Relaxed structures from a DFT study of these cases:
- the reaction Hf(CH3COO)2* + F* + CH3COOH(g) → Hf(CH3COO)3* + HF(g) at a top Hf atom (originally bonded to already come out onto the surface, 6.3 Å from its site, and has 6 F) on fluorinated monoclinic HfO2(-111), with 18.3 F per nm²
- the reaction Hf(CH3COO)3* + F* → Hf vacancy + HfF(CH3COO)3(g) at a top Hf atom (originally bonded to already come out onto the surface, 6.3 Å from its site, and has 6 F) on fluorinated monoclinic HfO2(-111), with 18.3 F per nm²
- the reaction Hf* + 4 F* → Hf vacancy + HfF4(g) at a top Hf atom (originally bonded to already come out onto the surface, 6.3 Å from its site, and has 6 F) on fluorinated monoclinic HfO2(-111), with 18.3 F per nm²
- the reaction Hf* + 4 F* + 3 CH3COOH(g) → Hf vacancy + HfF(CH3COO)3(g) + 3 HF(g) at a top Hf atom (originally bonded to already come out onto the surface, 6.3 Å from its site, and has 6 F) on fluorinated monoclinic HfO2(-111), with 18.3 F per nm²
- a top Hf atom (originally bonded to already come out onto the surface, 6.3 Å from its site, and has 6 F) carrying 2 CH3COO (the surface has 2 F fewer) on fluorinated monoclinic HfO2(-111), with 18.3 F per nm²
- a top Hf atom (originally bonded to already come out onto the surface, 6.3 Å from its site, and has 6 F) carrying 3 CH3COO (the surface has 3 F fewer) on fluorinated monoclinic HfO2(-111), with 18.3 F per nm²

They can include metastable forms and reference structures, such as a clean host or a free molecule. Learned potentials proposed many of the starting structures, and made any amorphous part.

A slab (C6F45H9Hf36O54), relaxed in r2SCAN+rVV10 with the first 48 atoms held:
150
Lattice="11.8704 0 0 -4.9449 11.0328 0 0 0 30" pbc="T T F"
F 9.338 1.95 6.002
F 3.736 5.632 6
F -1.868 9.308 6
F 6.496 1.331 6.55
F 0.893 5.012 6.549
F 7.156 8.689 6.55
F 2.478 2.904 6.79
F 8.741 6.584 6.793
F 3.136 10.257 6.793
F -0.059 2.375 6.91
F 6.208 6.051 6.912
F 0.603 9.726 6.913
F 7.902 3.656 7.112
F 2.297 7.333 7.113
F -3.308 11.009 7.113
F 10.588 0.273 7.436
F 4.982 3.952 7.436
F -0.624 7.63 7.437
O 4.238 0.622 7.831
Hf 9.644 2.478 7.787
O -1.368 4.301 7.831
Hf 4.039 6.155 7.787
O 4.898 7.978 7.832
Hf -1.566 9.832 7.787
Hf 6.326 0.195 8.047
Hf 0.721 3.875 8.045
Hf 6.986 7.552 8.046
Hf 3.796 2.488 8.232
Hf -1.809 6.166 8.234
Hf 4.457 9.844 8.233
F 8.348 0.873 8.5
F 2.743 4.551 8.499
F -2.862 8.229 8.502
Hf 0.484 0.349 8.714
Hf 6.749 4.027 8.713
Hf 1.143 7.705 8.713
F 1.806 2.053 8.871
O 5.873 2.157 8.941
F 8.072 5.729 8.873
O 0.267 5.835 8.941
F 2.467 9.407 8.875
O 6.533 9.512 8.942
O -0.677 2.062 9.205
O 5.588 5.74 9.205
O -0.017 9.419 9.206
O 8.494 3.226 9.455
O 2.889 6.904 9.455
O -2.716 10.583 9.456
O 3.807 2.925 10.186
O -1.781 6.57 10.166
O 4.467 10.26 10.174
O 6.588 0.219 10.479
O 1.006 3.872 10.521
O 7.269 7.565 10.459
O 0.219 0.244 10.814
O 6.478 3.928 10.825
O 0.873 7.603 10.819
Hf 5.471 1.998 11.125
Hf -0.069 5.635 11.1
Hf 6.16 9.328 11.085
O 4.88 7.779 11.24
O 4.199 0.424 11.286
Hf -0.294 2.299 11.301
O -1.392 4.094 11.335
Hf 5.974 5.992 11.287
Hf 0.361 9.674 11.301
O 9.576 1.684 11.484
Hf 8.531 3.483 11.519
O 4.038 5.372 11.53
Hf 2.933 7.151 11.523
O -1.586 9.04 11.548
Hf -2.679 10.834 11.503
Hf 8.335 0.12 11.691
Hf -2.854 7.456 11.676
Hf 2.768 3.8 11.781
O 1.831 1.835 11.994
O 8.023 5.548 11.979
O 2.386 9.228 11.983
O 7.193 1.883 12.376
O 1.682 5.587 12.353
O -3.996 9.239 12.352
O -1.157 6.534 12.605
O 4.455 2.896 12.713
O 5.125 10.241 12.653
O -0.33 2.22 13.272
O 5.986 6.245 13.36
O 0.406 10.001 13.368
O 8.573 3.657 13.62
O 3.427 7.584 13.566
O -2.41 10.958 13.638
O -3.212 7.253 13.797
O 2.26 3.554 13.944
O 3.051 11.001 13.861
F 0.849 7.41 13.959
Hf 1.324 1.721 14.071
Hf 7.702 5.423 14.107
Hf 2.117 9.115 14.093
F -0.094 4.928 14.286
F -4.791 10.92 14.359
F 5.47 1.331 14.54
Hf 7.697 1.998 14.544
F 6.324 3.697 14.497
Hf -1.175 6.79 14.558
F 6.114 8.675 14.552
Hf -3.515 9.178 14.557
Hf 5.029 10.604 14.603
Hf 4.279 3.242 14.756
O 3.905 5.189 14.845
Hf 1.798 5.49 14.865
O -1.487 8.738 14.888
O 9.63 1.478 15.013
Hf 4.8 6.965 15.022
Hf -0.775 10.648 15.065
F 3.128 1.645 15.373
F 9.328 5.601 15.476
F 3.77 9.282 15.499
F 6.57 5.909 15.724
F 1.007 9.532 15.729
F 2.647 7.094 15.831
F 0.3 2.066 15.867
F -2.858 10.522 15.982
F 0.182 6.532 16.06
F 8.421 3.204 16.18
F 7.979 8.2 16.175
O 7.141 0.967 16.316
F 1.862 4.395 16.409
F 4.936 3.135 16.557
O 5.861 10.725 16.592
Hf 10.27 2.224 16.833
F 5.014 7.499 16.852
F -0.554 11.023 16.919
O -0.872 4.18 16.99
C 7.581 0.831 17.5
C 6.409 10.89 17.746
O 8.778 1.093 17.805
C -1.497 4.42 18.092
H -2.275 6.356 18.149
O 11.398 1.028 18.213
H 6.431 8.826 18.22
H -3.871 9.623 18.186
H 1.354 10.378 18.273
H -0.548 6.27 18.502
C 6.956 9.74 18.492
C 6.676 0.326 18.562
H 5.803 0.977 18.611
O 9.751 3.447 18.604
C -1.505 5.781 18.674
H 7.199 0.286 19.512
H 6.922 9.945 19.559
H -1.76 5.742 19.73

A slab (C6F45H9Hf36O54), relaxed in r2SCAN+rVV10 with the first 48 atoms held:
150
Lattice="11.8704 0 0 -4.9449 11.0328 0 0 0 30" pbc="T T F"
F 9.338 1.95 6.002
F 3.736 5.632 6
F -1.868 9.308 6
F 6.496 1.331 6.55
F 0.893 5.012 6.549
F 7.156 8.689 6.55
F 2.478 2.904 6.79
F 8.741 6.584 6.793
F 3.136 10.257 6.793
F -0.059 2.375 6.91
F 6.208 6.051 6.912
F 0.603 9.726 6.913
F 7.902 3.656 7.112
F 2.297 7.333 7.113
F -3.308 11.009 7.113
F 10.588 0.273 7.436
F 4.982 3.952 7.436
F -0.624 7.63 7.437
O 4.238 0.622 7.831
Hf 9.644 2.478 7.787
O -1.368 4.301 7.831
Hf 4.039 6.155 7.787
O 4.898 7.978 7.832
Hf -1.566 9.832 7.787
Hf 6.326 0.195 8.047
Hf 0.721 3.875 8.045
Hf 6.986 7.552 8.046
Hf 3.796 2.488 8.232
Hf -1.809 6.166 8.234
Hf 4.457 9.844 8.233
F 8.348 0.873 8.5
F 2.743 4.551 8.499
F -2.862 8.229 8.502
Hf 0.484 0.349 8.714
Hf 6.749 4.027 8.713
Hf 1.143 7.705 8.713
F 1.806 2.053 8.871
O 5.873 2.157 8.941
F 8.072 5.729 8.873
O 0.267 5.835 8.941
F 2.467 9.407 8.875
O 6.533 9.512 8.942
O -0.677 2.062 9.205
O 5.588 5.74 9.205
O -0.017 9.419 9.206
O 8.494 3.226 9.455
O 2.889 6.904 9.455
O -2.716 10.583 9.456
O 3.801 2.932 10.163
O -1.801 6.538 10.191
O 4.476 10.277 10.165
O 6.574 0.198 10.472
O 0.98 3.867 10.499
O 7.284 7.575 10.498
O 0.228 0.226 10.783
O 6.46 3.946 10.82
O 0.881 7.625 10.823
Hf 5.464 1.987 11.109
Hf -0.1 5.635 11.11
Hf 6.167 9.33 11.104
O 4.863 7.788 11.207
O 4.185 0.408 11.271
Hf -0.344 2.236 11.288
Hf 5.988 6.013 11.326
Hf 0.366 9.674 11.321
O 9.564 1.693 11.463
Hf 8.498 3.51 11.516
O -1.35 4.047 11.458
Hf 2.94 7.176 11.488
Hf -2.681 10.807 11.508
O 4.042 5.376 11.581
O -1.578 9.038 11.562
Hf 8.329 0.132 11.676
Hf 2.756 3.803 11.715
Hf -2.857 7.449 11.751
O 1.738 1.886 12.009
O 8.022 5.554 12.002
O 2.438 9.243 12.006
O 7.191 1.913 12.306
O 1.659 5.621 12.331
O -3.968 9.276 12.388
O 4.337 2.773 12.644
O -1.118 6.542 12.648
O 5.103 10.208 12.632
O -0.402 1.413 13.26
O 6.061 6.467 13.347
O 0.505 10.053 13.385
O 8.631 3.674 13.547
O 3.271 7.444 13.573
O -2.371 11 13.666
O 8.105 0.125 13.87
O 2.302 3.623 13.878
F 6.166 3.857 13.885
O -3.171 7.257 13.876
Hf 1.432 1.695 14.042
Hf 2.259 9.215 14.107
Hf 7.668 5.389 14.186
F 0.837 7.469 14.298
Hf 10.24 0.06 14.434
F 0.058 5.095 14.425
F 5.544 1.431 14.546
Hf 7.685 2.147 14.518
Hf 2.071 5.698 14.563
Hf -1.194 6.777 14.64
F 6.32 8.832 14.598
Hf 4.31 3.334 14.655
Hf -3.403 9.19 14.693
O 4.068 5.299 14.79
O -1.358 8.749 14.867
Hf 4.899 7.191 15.042
F -4.515 10.985 14.999
O 9.602 1.833 15.144
Hf -0.643 10.686 15.127
F 4.083 9.337 15.193
F 3.157 1.721 15.359
F 9.323 5.499 15.437
F 0.291 2.523 15.523
F 7.591 3.788 15.747
F 6.541 6.071 15.733
F 1.181 9.678 15.747
F 2.751 7.236 15.858
F -2.479 10.451 16.112
F 1.88 4.778 16.258
F 8.159 8.222 16.309
O 7.29 1.283 16.422
F 5.036 3.254 16.426
F 10.525 0.142 16.591
O -0.457 6.353 16.636
F 4.683 0.234 16.901
F 5.074 7.643 16.881
Hf 10.642 2.228 16.97
O -0.934 4.241 17.201
C -0.367 5.369 17.417
C 7.619 1.73 17.556
O 0.718 1.63 17.773
O 8.734 2.314 17.758
H 5.859 2.302 18.501
H 6.222 0.605 18.67
C 6.672 1.595 18.689
C 0.391 5.523 18.69
H 0.961 6.447 18.687
H 1.054 4.668 18.809
C 0.214 1.313 18.896
O 10.845 1.569 19.049
H -0.321 5.521 19.52
H 7.161 1.815 19.633
H 2.067 0.63 19.679
C 1.018 0.659 19.957
H -4.303 10.674 20.085
H 0.872 1.18 20.903

A slab (C6F45H9Hf36O54), relaxed in r2SCAN+rVV10 with the first 48 atoms held:
150
Lattice="11.8704 0 0 -4.9449 11.0328 0 0 0 30" pbc="T T F"
F 9.338 1.95 6.002
F 3.736 5.632 6
F -1.868 9.308 6
F 6.496 1.331 6.55
F 0.893 5.012 6.549
F 7.156 8.689 6.55
F 2.478 2.904 6.79
F 8.741 6.584 6.793
F 3.136 10.257 6.793
F -0.059 2.375 6.91
F 6.208 6.051 6.912
F 0.603 9.726 6.913
F 7.902 3.656 7.112
F 2.297 7.333 7.113
F -3.308 11.009 7.113
F 10.588 0.273 7.436
F 4.982 3.952 7.436
F -0.624 7.63 7.437
O 4.238 0.622 7.831
Hf 9.644 2.478 7.787
O -1.368 4.301 7.831
Hf 4.039 6.155 7.787
O 4.898 7.978 7.832
Hf -1.566 9.832 7.787
Hf 6.326 0.195 8.047
Hf 0.721 3.875 8.045
Hf 6.986 7.552 8.046
Hf 3.796 2.488 8.232
Hf -1.809 6.166 8.234
Hf 4.457 9.844 8.233
F 8.348 0.873 8.5
F 2.743 4.551 8.499
F -2.862 8.229 8.502
Hf 0.484 0.349 8.714
Hf 6.749 4.027 8.713
Hf 1.143 7.705 8.713
F 1.806 2.053 8.871
O 5.873 2.157 8.941
F 8.072 5.729 8.873
O 0.267 5.835 8.941
F 2.467 9.407 8.875
O 6.533 9.512 8.942
O -0.677 2.062 9.205
O 5.588 5.74 9.205
O -0.017 9.419 9.206
O 8.494 3.226 9.455
O 2.889 6.904 9.455
O -2.716 10.583 9.456
O 3.787 2.925 10.186
O -1.792 6.532 10.173
O 4.477 10.279 10.157
O 6.557 0.218 10.467
O 0.979 3.846 10.502
O 7.287 7.572 10.466
O 0.228 0.233 10.781
O 6.465 3.94 10.819
O 0.868 7.609 10.818
Hf 5.444 2.007 11.129
Hf -0.067 5.615 11.091
Hf 6.162 9.318 11.075
O 4.875 7.775 11.175
O 4.174 0.432 11.302
Hf -0.342 2.231 11.301
Hf 5.972 6 11.286
Hf 0.361 9.678 11.319
O 9.552 1.689 11.469
Hf 8.503 3.496 11.529
O -1.355 4.04 11.476
O 4.042 5.374 11.546
Hf 2.931 7.161 11.51
Hf -2.693 10.839 11.517
O -1.588 9.055 11.564
Hf 8.304 0.124 11.655
Hf -2.852 7.46 11.682
Hf 2.749 3.81 11.777
O 8.03 5.554 11.971
O 2.405 9.24 11.965
O 1.735 1.89 12.056
O 7.169 1.922 12.334
O 1.676 5.588 12.323
O -3.982 9.28 12.37
O -1.138 6.533 12.582
O 5.1 10.188 12.598
O 4.404 2.884 12.718
O -0.417 1.392 13.269
O 6.031 6.345 13.336
O 0.502 10.093 13.368
O 3.441 7.578 13.513
O 8.543 3.676 13.604
O -2.403 10.999 13.681
O 8.074 0.074 13.79
O -3.175 7.254 13.793
O 2.225 3.583 13.946
F 0.902 7.463 13.9
Hf 1.356 1.687 14.123
Hf 7.705 5.445 14.116
Hf 2.251 9.181 14.09
F -0.033 4.934 14.267
F 6.261 3.776 14.374
Hf 5.29 10.962 14.402
Hf 7.619 2.038 14.536
Hf -1.121 6.778 14.526
F 6.273 8.762 14.533
F 5.478 1.409 14.573
Hf -3.403 9.156 14.608
Hf 4.242 3.323 14.762
O 3.942 5.29 14.807
Hf 1.864 5.593 14.825
O -1.374 8.725 14.779
O 9.552 1.688 15.02
Hf 4.863 7.113 14.979
F -4.546 10.884 14.969
Hf -0.66 10.651 15.092
F 4.032 9.383 15.259
F 3.105 1.687 15.411
F -2.501 5.591 15.442
F 0.195 2.269 15.744
F 6.571 5.97 15.71
F 1.048 9.466 15.703
F 2.696 7.27 15.771
F 0.263 6.567 16.016
F -2.504 10.375 16.099
O 7.274 0.776 16.243
F 8.191 3.314 16.15
F 8.127 8.164 16.223
F 1.964 4.512 16.385
F 4.978 3.215 16.522
O 10.552 0.067 16.674
F 5.046 7.599 16.828
F 4.653 0.185 16.874
Hf 10.106 2.389 16.87
O -0.865 4.28 17.047
C 7.703 0.62 17.427
C 11.24 0.151 17.762
O 8.62 1.343 17.912
H 2.675 9.613 17.885
H -3.947 9.906 18.018
C -1.568 4.611 18.077
H -2.249 6.585 18.074
H 6.361 9.089 18.09
H 1.161 10.462 18.176
O -0.517 1.307 18.262
C 2.239 10.542 18.269
C 6.896 9.99 18.386
O 9.551 3.713 18.549
H -0.531 6.42 18.468
C -1.516 5.986 18.625
H 2.553 10.682 19.299
H 6.933 10.119 19.466
H -1.8 5.986 19.674

A slab (C6F45H9Hf36O54), relaxed in r2SCAN+rVV10 with the first 48 atoms held:
150
Lattice="11.8704 0 0 -4.9449 11.0328 0 0 0 30" pbc="T T F"
F 9.338 1.95 6.002
F 3.736 5.632 6
F -1.868 9.308 6
F 6.496 1.331 6.55
F 0.893 5.012 6.549
F 7.156 8.689 6.55
F 2.478 2.904 6.79
F 8.741 6.584 6.793
F 3.136 10.257 6.793
F -0.059 2.375 6.91
F 6.208 6.051 6.912
F 0.603 9.726 6.913
F 7.902 3.656 7.112
F 2.297 7.333 7.113
F -3.308 11.009 7.113
F 10.588 0.273 7.436
F 4.982 3.952 7.436
F -0.624 7.63 7.437
O 4.238 0.622 7.831
Hf 9.644 2.478 7.787
O -1.368 4.301 7.831
Hf 4.039 6.155 7.787
O 4.898 7.978 7.832
Hf -1.566 9.832 7.787
Hf 6.326 0.195 8.047
Hf 0.721 3.875 8.045
Hf 6.986 7.552 8.046
Hf 3.796 2.488 8.232
Hf -1.809 6.166 8.234
Hf 4.457 9.844 8.233
F 8.348 0.873 8.5
F 2.743 4.551 8.499
F -2.862 8.229 8.502
Hf 0.484 0.349 8.714
Hf 6.749 4.027 8.713
Hf 1.143 7.705 8.713
F 1.806 2.053 8.871
O 5.873 2.157 8.941
F 8.072 5.729 8.873
O 0.267 5.835 8.941
F 2.467 9.407 8.875
O 6.533 9.512 8.942
O -0.677 2.062 9.205
O 5.588 5.74 9.205
O -0.017 9.419 9.206
O 8.494 3.226 9.455
O 2.889 6.904 9.455
O -2.716 10.583 9.456
O 3.791 2.921 10.186
O -1.797 6.536 10.173
O 4.475 10.278 10.159
O 6.564 0.217 10.477
O 0.975 3.845 10.494
O 7.285 7.569 10.475
O 0.228 0.235 10.781
O 6.47 3.94 10.822
O 0.866 7.613 10.816
Hf 5.45 2.006 11.132
Hf -0.075 5.615 11.087
Hf 6.161 9.319 11.082
O 4.873 7.773 11.19
O 4.174 0.435 11.3
Hf -0.344 2.229 11.297
Hf 5.973 6 11.29
Hf 0.361 9.682 11.317
O 9.554 1.686 11.463
Hf 8.505 3.492 11.529
O -1.355 4.038 11.476
O 4.043 5.371 11.542
Hf 2.927 7.154 11.502
Hf -2.694 10.842 11.521
O -1.586 9.06 11.565
Hf 8.315 0.121 11.669
Hf -2.852 7.468 11.692
Hf 2.751 3.812 11.769
O 8.037 5.55 11.983
O 2.415 9.235 11.972
O 1.729 1.901 12.057
O 7.18 1.921 12.345
O 1.666 5.586 12.307
O -3.979 9.29 12.369
O -1.148 6.533 12.581
O 5.092 10.172 12.603
O 4.417 2.889 12.714
O -0.424 1.379 13.269
O 6.041 6.346 13.339
O 0.503 10.108 13.36
O 3.373 7.484 13.52
O 8.584 3.662 13.614
O -2.413 11.016 13.684
O 8.092 0.079 13.823
O -3.176 7.275 13.812
O 2.251 3.609 13.925
F 0.875 7.492 13.866
Hf 1.348 1.724 14.113
Hf 7.724 5.447 14.114
Hf 2.236 9.159 14.073
F -0.017 4.97 14.272
F 6.292 3.777 14.384
Hf 5.303 10.931 14.433
Hf 7.658 2.036 14.544
Hf -1.117 6.805 14.526
F 6.306 8.786 14.511
F 5.502 1.42 14.572
Hf -3.399 9.194 14.629
Hf 4.259 3.335 14.757
O 3.974 5.298 14.831
Hf 1.896 5.643 14.78
O -1.37 8.754 14.781
Hf 4.873 7.122 14.98
F -4.529 10.971 15.037
O 9.59 1.64 15.135
Hf -0.652 10.679 15.095
F 4.032 9.279 15.16
F 3.107 1.707 15.401
F -2.476 5.594 15.442
F 0.171 2.483 15.649
F 6.609 6 15.705
F 1.077 9.519 15.699
F 2.678 7.293 15.783
F 0.274 6.629 15.996
F 8.247 3.396 16.14
F -2.481 10.4 16.112
O 7.273 0.889 16.288
F 1.966 4.564 16.348
F 8.122 8.223 16.253
F 4.987 3.211 16.521
O 5.551 10.501 16.6
Hf 10.147 2.604 16.846
F 5.024 7.526 16.841
F 4.672 0.204 16.878
O -0.8 4.462 17.148
C 7.773 0.724 17.442
C 6.203 10.94 17.581
O 11.303 1.165 17.775
O 8.739 1.417 17.871
H 2.71 9.723 17.923
C -1.53 4.751 18.17
H -2.251 6.709 18.186
H 1.228 10.616 18.246
H -3.964 9.984 18.32
C 2.311 10.666 18.311
H 6.439 8.992 18.389
C 6.834 9.994 18.536
O 9.592 3.826 18.6
H -0.538 6.572 18.608
C -1.517 6.116 18.743
H 2.658 10.805 19.331
H 6.705 10.349 19.557
H -1.82 6.095 19.787

A slab (C6F45H9Hf36O54), relaxed in r2SCAN+rVV10 with the first 48 atoms held:
150
Lattice="11.8704 0 0 -4.9449 11.0328 0 0 0 30" pbc="T T F"
F 9.338 1.95 6.002
F 3.736 5.632 6
F -1.868 9.308 6
F 6.496 1.331 6.55
F 0.893 5.012 6.549
F 7.156 8.689 6.55
F 2.478 2.904 6.79
F 8.741 6.584 6.793
F 3.136 10.257 6.793
F -0.059 2.375 6.91
F 6.208 6.051 6.912
F 0.603 9.726 6.913
F 7.902 3.656 7.112
F 2.297 7.333 7.113
F -3.308 11.009 7.113
F 10.588 0.273 7.436
F 4.982 3.952 7.436
F -0.624 7.63 7.437
O 4.238 0.622 7.831
Hf 9.644 2.478 7.787
O -1.368 4.301 7.831
Hf 4.039 6.155 7.787
O 4.898 7.978 7.832
Hf -1.566 9.832 7.787
Hf 6.326 0.195 8.047
Hf 0.721 3.875 8.045
Hf 6.986 7.552 8.046
Hf 3.796 2.488 8.232
Hf -1.809 6.166 8.234
Hf 4.457 9.844 8.233
F 8.348 0.873 8.5
F 2.743 4.551 8.499
F -2.862 8.229 8.502
Hf 0.484 0.349 8.714
Hf 6.749 4.027 8.713
Hf 1.143 7.705 8.713
F 1.806 2.053 8.871
O 5.873 2.157 8.941
F 8.072 5.729 8.873
O 0.267 5.835 8.941
F 2.467 9.407 8.875
O 6.533 9.512 8.942
O -0.677 2.062 9.205
O 5.588 5.74 9.205
O -0.017 9.419 9.206
O 8.494 3.226 9.455
O 2.889 6.904 9.455
O -2.716 10.583 9.456
O 3.8 2.912 10.187
O -1.79 6.594 10.17
O 4.475 10.3 10.171
O 6.612 0.19 10.493
O 1.008 3.872 10.519
O 7.263 7.561 10.487
O 0.211 0.265 10.802
O 6.485 3.944 10.816
O 0.882 7.624 10.82
Hf 5.487 1.989 11.104
Hf -0.113 5.662 11.127
Hf 6.148 9.326 11.098
O 4.209 0.424 11.241
O 4.853 7.775 11.209
Hf -0.27 2.306 11.257
O -1.386 4.079 11.268
Hf 5.975 6 11.287
Hf 0.382 9.677 11.3
Hf 8.544 3.499 11.516
Hf 2.926 7.154 11.502
Hf -2.677 10.851 11.478
O 9.667 1.685 11.641
O 4.026 5.365 11.559
O -1.557 9.049 11.56
Hf 8.368 0.098 11.743
Hf -2.837 7.473 11.734
Hf 2.767 3.785 11.794
O 1.76 1.84 12.046
O 8.027 5.55 11.994
O 2.425 9.213 12.059
O 7.233 1.9 12.299
O 1.635 5.602 12.341
O -3.96 9.276 12.304
O -1.202 6.503 12.649
O 5.063 10.12 12.647
O 4.501 2.865 12.699
F -0.163 2.679 13.323
O 6.005 6.352 13.329
O 0.484 10.082 13.364
O -2.257 10.962 13.541
O 8.714 3.68 13.597
O 3.284 7.361 13.592
O 2.403 3.675 13.917
O -3.232 7.381 13.893
O 8.058 0.041 13.965
F 0.712 7.546 14.002
O 0.165 0.126 14.065
Hf 7.688 5.414 14.089
Hf 1.468 1.662 14.201
Hf 2.176 9.103 14.171
Hf 7.71 2.136 14.451
O 6.444 3.816 14.532
F -0.013 5.198 14.536
Hf -3.532 9.423 14.49
Hf 1.983 5.684 14.616
F 6.283 8.76 14.561
Hf 5.21 10.781 14.609
F 5.699 1.369 14.703
Hf 4.501 3.418 14.703
Hf -1.266 6.903 14.694
F 9.759 1.696 14.848
O -1.532 8.928 14.948
Hf -0.666 10.719 14.931
O 4.036 5.323 14.985
Hf 4.914 7.111 15.002
F 3.383 1.696 15.095
F 4.011 9.149 15.264
F 9.289 5.512 15.452
F 6.711 6.228 15.717
F 1.108 9.826 15.746
F 2.342 7.432 15.751
F -2.978 11.014 15.756
O 0.637 2.392 15.907
F 1.821 4.875 16.344
F 7.685 2.116 16.372
F -0.438 6.927 16.427
O -3.839 8.7 16.452
F 5.772 10.647 16.454
O 4.671 3.137 16.734
F 4.273 0.104 16.917
F 4.837 7.317 16.901
C 0.819 2.372 17.174
O 1.838 1.85 17.676
H 10.664 2.667 17.697
C -3.734 9.004 17.682
H -0.178 4.093 17.81
C -0.223 3.018 18.012
C 4.909 3.072 17.98
H 6.826 3.905 18.109
O -2.985 9.925 18.114
H 5.518 5.076 18.258
H 7.332 7.172 18.374
H 6.279 8.554 18.532
C 5.844 4.077 18.557
C 7.315 8.226 18.647
Hf 3.125 0.5 18.718
O 4.386 2.199 18.718
H -0.054 2.826 19.067
H 5.903 3.988 19.637
F -0.507 10.464 19.571
H 7.648 8.387 19.668
F 2.169 0.911 20.305

A slab (C6F45H9Hf36O54), relaxed in r2SCAN+rVV10 with the first 48 atoms held:
150
Lattice="11.8704 0 0 -4.9449 11.0328 0 0 0 30" pbc="T T F"
F 9.338 1.95 6.002
F 3.736 5.632 6
F -1.868 9.308 6
F 6.496 1.331 6.55
F 0.893 5.012 6.549
F 7.156 8.689 6.55
F 2.478 2.904 6.79
F 8.741 6.584 6.793
F 3.136 10.257 6.793
F -0.059 2.375 6.91
F 6.208 6.051 6.912
F 0.603 9.726 6.913
F 7.902 3.656 7.112
F 2.297 7.333 7.113
F -3.308 11.009 7.113
F 10.588 0.273 7.436
F 4.982 3.952 7.436
F -0.624 7.63 7.437
O 4.238 0.622 7.831
Hf 9.644 2.478 7.787
O -1.368 4.301 7.831
Hf 4.039 6.155 7.787
O 4.898 7.978 7.832
Hf -1.566 9.832 7.787
Hf 6.326 0.195 8.047
Hf 0.721 3.875 8.045
Hf 6.986 7.552 8.046
Hf 3.796 2.488 8.232
Hf -1.809 6.166 8.234
Hf 4.457 9.844 8.233
F 8.348 0.873 8.5
F 2.743 4.551 8.499
F -2.862 8.229 8.502
Hf 0.484 0.349 8.714
Hf 6.749 4.027 8.713
Hf 1.143 7.705 8.713
F 1.806 2.053 8.871
O 5.873 2.157 8.941
F 8.072 5.729 8.873
O 0.267 5.835 8.941
F 2.467 9.407 8.875
O 6.533 9.512 8.942
O -0.677 2.062 9.205
O 5.588 5.74 9.205
O -0.017 9.419 9.206
O 8.494 3.226 9.455
O 2.889 6.904 9.455
O -2.716 10.583 9.456
O 3.808 2.914 10.183
O -1.788 6.608 10.171
O 4.474 10.276 10.177
O 6.611 0.193 10.496
O 1.015 3.875 10.513
O 7.262 7.579 10.507
O 0.215 0.265 10.798
O 6.474 3.941 10.82
O 0.871 7.615 10.811
Hf 5.511 1.981 11.108
Hf -0.123 5.662 11.129
Hf 6.127 9.345 11.127
O 4.206 0.417 11.226
Hf -0.29 2.311 11.238
O -1.391 4.086 11.24
O 4.847 7.774 11.224
Hf 5.983 6.005 11.296
Hf 0.384 9.673 11.28
Hf 8.531 3.5 11.525
Hf 2.922 7.151 11.497
Hf -2.669 10.853 11.472
O 9.667 1.694 11.569
O 4.033 5.352 11.589
O -1.555 9.057 11.594
Hf -2.845 7.471 11.738
Hf 8.376 0.117 11.757
Hf 2.763 3.776 11.768
O 1.757 1.825 12.038
O 8.025 5.558 11.988
O 2.4 9.189 12.034
O 7.249 1.911 12.319
O -3.952 9.309 12.329
O 1.631 5.604 12.354
O 4.443 2.76 12.689
O -1.204 6.491 12.656
O 5.095 10.167 12.691
F -0.072 2.825 13.278
O 6.039 6.403 13.325
O 0.474 10.141 13.351
O 8.74 3.706 13.573
O 3.281 7.374 13.598
O -2.284 11.02 13.621
O 3.056 11.016 13.838
O 2.417 3.67 13.906
O -3.226 7.408 13.876
F 0.692 7.595 13.986
O 0.179 0.175 14.148
Hf 7.699 5.381 14.103
Hf 2.196 9.128 14.145
Hf 1.46 1.72 14.158
F 9.906 1.746 14.331
O 6.401 3.798 14.292
Hf -3.566 9.444 14.469
Hf 7.817 2.138 14.555
Hf 4.522 3.419 14.636
F 0 5.258 14.62
Hf 2.004 5.697 14.593
F 6.274 8.774 14.564
Hf -1.273 6.956 14.689
Hf 5.142 10.826 14.724
F 5.785 1.393 14.92
O 4.05 5.327 14.918
O -1.55 8.99 14.946
Hf -0.615 10.734 14.896
Hf 4.936 7.112 14.97
F 3.388 1.696 15.199
F 3.991 9.134 15.29
F 9.306 5.56 15.444
F 6.671 6.132 15.72
F 1.092 9.813 15.74
F 2.297 7.397 15.761
F 8.608 0.728 16.007
O 0.665 2.356 15.955
F -3.005 10.985 15.989
F 8.003 3.184 16.175
F 1.9 4.822 16.322
O 8.067 8.478 16.354
F 6.014 10.576 16.445
F -0.545 7.01 16.477
O 4.785 3.343 16.716
F 4.843 7.307 16.884
H 10.085 2.944 16.964
F -0.767 10.958 17.04
C 0.218 2.308 17.135
H -0.615 4.226 17.224
C -0.884 3.21 17.524
C -3.709 8.551 17.604
C 4.072 3.302 17.754
Hf 2.467 0.444 18.049
O 0.716 1.506 17.996
O 3.267 2.345 17.968
H 8.144 6.477 17.998
O -3.251 9.579 18.209
H 3.724 5.295 18.263
H 6.631 7.306 18.292
C 7.715 7.39 18.414
H -1.084 3.149 18.59
C 4.173 4.414 18.732
H 5.224 4.649 18.903
H 7.981 7.515 19.459
H 3.659 4.182 19.659
F 2.962 0.307 19.864
